Relaxed structures: P-43m Cu3TaTe4(100) on Pm-3m BaSnO3(110)

2 cells of Cu3TaTe4(100) on 3 of BaSnO3(110), with [010] along [1-10]; the film is strained by +4.7% and −1.3% in the plane and −1.0% along its normal. The learned potential PET-MAD placed the film on the substrate, for up to three pairs of terminations. DFT then relaxed up to 6 Å on each side of the interface, with the rest of the substrate held and the rest of the film rigid, and the same atoms of each slab alone.

The interface (21 Ba, 24 Cu, 63 O, 21 Sn, 8 Ta and 32 Te atoms), relaxed in r2SCAN+rVV10:
169
Lattice="0 5.8312 0 -12.3698 0 0 0 0 57.6" pbc="T T F"
O -10.307 4.471 6.889
O -6.184 4.471 6.889
O -2.061 4.471 6.889
Ba -8.245 5.684 7.897
Ba -4.122 5.684 7.897
Ba 0.001 5.684 7.897
O -8.245 2.621 8.041
O -4.122 2.621 8.041
O 0.001 2.621 8.041
Sn -10.307 2.974 8.138
Sn -6.183 2.974 8.138
Sn -2.06 2.974 8.138
O -10.308 1.304 9.336
O -6.185 1.304 9.336
O -2.061 1.304 9.336
O -10.312 4.23 9.709
O -6.188 4.23 9.709
O -2.065 4.23 9.709
O -8.247 0.017 10.968
O -4.124 0.017 10.968
O -0.001 0.017 10.968
Ba -8.249 2.889 11.019
Ba -4.126 2.889 11.019
Ba -0.003 2.889 11.019
Sn -10.309 5.826 10.972
Sn -6.185 5.826 10.972
Sn -2.062 5.826 10.972
O -10.308 1.458 12.441
O -6.185 1.458 12.441
O -2.062 1.458 12.441
O -10.308 4.373 12.441
O -6.185 4.373 12.441
O -2.062 4.373 12.441
Ba -8.246 0 13.899
Ba -4.123 0 13.899
Ba 0 0 13.899
Sn -10.308 2.916 13.899
O -8.246 2.916 13.899
Sn -6.185 2.916 13.899
O -4.123 2.916 13.899
Sn -2.062 2.916 13.899
O 0 2.916 13.899
O -10.308 1.458 15.357
O -6.185 1.458 15.357
O -2.062 1.458 15.357
O -10.308 4.373 15.357
O -6.185 4.373 15.357
O -2.062 4.373 15.357
Sn -10.308 0 16.814
O -8.246 0 16.814
Sn -6.185 0 16.814
O -4.123 0 16.814
Sn -2.062 0 16.814
O 0 0 16.814
Ba -8.246 2.916 16.814
Ba -4.123 2.916 16.814
Ba 0 2.916 16.814
O -10.308 1.458 18.272
O -6.185 1.458 18.272
O -2.062 1.458 18.272
O -10.308 4.373 18.272
O -6.185 4.373 18.272
O -2.062 4.373 18.272
Ba -8.246 0 19.73
Ba -4.123 0 19.73
Ba 0 0 19.73
Sn -10.308 2.916 19.73
O -8.246 2.916 19.73
Sn -6.185 2.916 19.73
O -4.123 2.916 19.73
Sn -2.062 2.916 19.73
O 0 2.916 19.73
O -10.308 1.458 21.188
O -6.185 1.458 21.188
O -2.062 1.458 21.188
O -10.308 4.373 21.188
O -6.185 4.373 21.188
O -2.062 4.373 21.188
O -4.12 0.022 22.648
Ba -8.252 2.903 22.608
Ba -4.123 2.894 22.6
Ba -0.001 2.895 22.61
Sn -2.064 5.827 22.65
Sn -10.309 0.001 22.658
O -8.249 0.028 22.671
Sn -6.186 0 22.657
O -0.005 0.022 22.651
O -6.15 4.219 23.875
O -10.352 4.25 23.92
O -2.062 4.278 23.977
O -10.349 1.328 24.288
O -6.15 1.307 24.296
O -2.062 1.323 24.254
O -8.246 2.705 25.469
Sn -2.074 2.948 25.476
Sn -10.304 2.991 25.486
Sn -6.194 2.994 25.456
O -4.115 2.691 25.583
O -0.021 2.685 25.596
Ba -12.351 5.744 25.705
Ba -4.127 5.746 25.724
Ba -8.267 5.757 25.791
O -6.196 4.525 26.646
O -10.305 4.474 26.73
O -2.06 4.453 26.779
Cu -1.462 3.547 28.323
Te -8.7 1.454 29.227
Te -2.589 1.462 29.275
Te -5.546 4.425 29.432
Te -11.745 4.466 29.432
Cu -7.204 0.011 30.819
Cu -10.227 2.842 30.827
Ta -7.149 2.917 30.807
Cu -1.018 0.03 30.854
Cu -4.087 2.908 30.91
Ta -0.982 2.922 30.872
Te -8.759 4.397 32.324
Te -11.776 1.402 32.36
Te -5.623 1.381 32.356
Te -2.572 4.425 32.371
Cu -7.169 2.919 33.759
Cu -0.984 2.919 33.759
Te -8.746 1.415 35.177
Te -2.561 1.415 35.177
Te -11.77 4.421 35.176
Te -5.585 4.421 35.176
Cu -7.168 0.001 36.686
Cu -0.983 0.001 36.686
Cu -10.258 2.919 36.684
Ta -7.165 2.918 36.685
Cu -4.074 2.919 36.684
Ta -0.98 2.918 36.685
Te -11.77 1.412 38.193
Te -5.585 1.412 38.193
Te -8.75 4.421 38.191
Te -2.565 4.421 38.191
Cu -7.169 2.919 39.608
Cu -0.984 2.919 39.608
Te -8.746 1.415 41.025
Te -2.561 1.415 41.025
Te -11.77 4.421 41.025
Te -5.585 4.421 41.025
Cu -7.168 0.001 42.534
Cu -0.983 0.001 42.534
Cu -10.258 2.919 42.533
Ta -7.165 2.918 42.533
Cu -4.074 2.919 42.533
Ta -0.98 2.918 42.533
Te -11.77 1.412 44.042
Te -5.585 1.412 44.042
Te -8.75 4.421 44.039
Te -2.565 4.421 44.039
Cu -7.169 2.919 45.456
Cu -0.984 2.919 45.456
Te -8.739 1.4 46.86
Te -2.554 1.415 46.876
Te -11.773 4.412 46.875
Te -5.587 4.43 46.86
Ta -7.163 2.915 48.341
Cu -10.275 2.867 48.373
Ta -0.976 2.911 48.418
Cu -4.042 2.968 48.373
Cu -7.165 5.83 48.387
Cu -0.983 5.825 48.395
Te -11.786 1.421 49.907
Te -5.527 1.383 49.879
Te -8.799 4.447 49.879
Te -2.531 4.395 49.918
Cu -7.169 2.909 50.945

The strained slab of P-43m Cu3TaTe4(100) alone (24 Cu, 8 Ta and 32 Te atoms), relaxed in r2SCAN+rVV10:
64
Lattice="0 5.8312 0 -12.3698 0 0 0 0 35.84" pbc="T T F"
Cu -1.021 2.904 6.593
Te -8.751 1.422 7.61
Te -5.658 4.384 7.61
Te -2.661 1.379 7.664
Te -11.75 4.428 7.665
Ta -7.205 2.903 9.121
Cu -7.205 5.819 9.135
Cu -1.021 5.819 9.146
Cu -10.256 2.847 9.166
Ta -1.021 2.904 9.193
Cu -4.151 2.959 9.167
Te -11.812 1.388 10.67
Te -5.631 1.398 10.657
Te -8.778 4.408 10.658
Te -2.598 4.419 10.672
Cu -7.205 2.903 12.073
Cu -1.02 2.903 12.073
Te -8.782 1.398 13.491
Te -2.597 1.398 13.491
Te -11.806 4.405 13.491
Te -5.621 4.405 13.491
Cu -10.294 2.902 14.998
Ta -7.201 2.901 14.999
Cu -4.109 2.902 14.998
Ta -1.016 2.901 14.999
Cu -7.204 5.815 15
Cu -1.019 5.815 15
Te -11.806 1.396 16.507
Te -5.621 1.396 16.507
Te -8.786 4.404 16.505
Te -2.601 4.404 16.505
Cu -7.205 2.903 17.922
Cu -1.02 2.903 17.922
Te -8.782 1.398 19.339
Te -2.597 1.398 19.339
Te -11.806 4.405 19.339
Te -5.621 4.405 19.339
Cu -10.294 2.902 20.847
Ta -7.201 2.901 20.847
Cu -4.109 2.902 20.847
Ta -1.016 2.901 20.847
Cu -7.204 5.815 20.848
Cu -1.019 5.815 20.848
Te -11.806 1.396 22.356
Te -5.621 1.396 22.356
Te -8.786 4.404 22.353
Te -2.601 4.404 22.353
Cu -7.205 2.903 23.77
Cu -1.02 2.903 23.77
Te -8.775 1.384 25.174
Te -2.59 1.398 25.19
Te -11.809 4.396 25.189
Te -5.623 4.413 25.174
Cu -10.311 2.85 26.687
Ta -7.199 2.898 26.655
Ta -1.012 2.894 26.732
Cu -4.077 2.951 26.687
Cu -7.201 5.813 26.701
Cu -1.018 5.809 26.709
Te -11.822 1.404 28.221
Te -5.563 1.366 28.193
Te -8.835 4.43 28.194
Te -2.567 4.379 28.232
Cu -7.205 2.892 29.259
